Relaxed crystal structures

IrPS (Pca21), relaxed in r2SCAN:
{"group": "Pca2_1", "cell": {"a": 5.666, "b": 5.691, "c": 5.652}, "sites": [["Ir", "4a", 0.008, 0.2417, 0], ["P", "4a", 0.112, 0.1337, 0.3848], ["S", "4a", 0.1095, 0.642, 0.105]]}

IrPtP3S (P21), relaxed in r2SCAN:
{"group": "P2_1", "cell": {"a": 5.703, "b": 5.691, "c": 5.705, "beta": 90.19}, "sites": [["Ir", "2a", 0.2424, 0, 0.0009], ["Pt", "2a", 0.7509, -0.0084, 0.5093], ["S", "2a", 0.6397, 0.1057, 0.1072], ["P", "2a", 0.357, 0.1018, 0.6129], ["P", "2a", 0.1339, 0.3811, 0.1067], ["P", "2a", 0.8602, 0.3844, 0.6129]]}
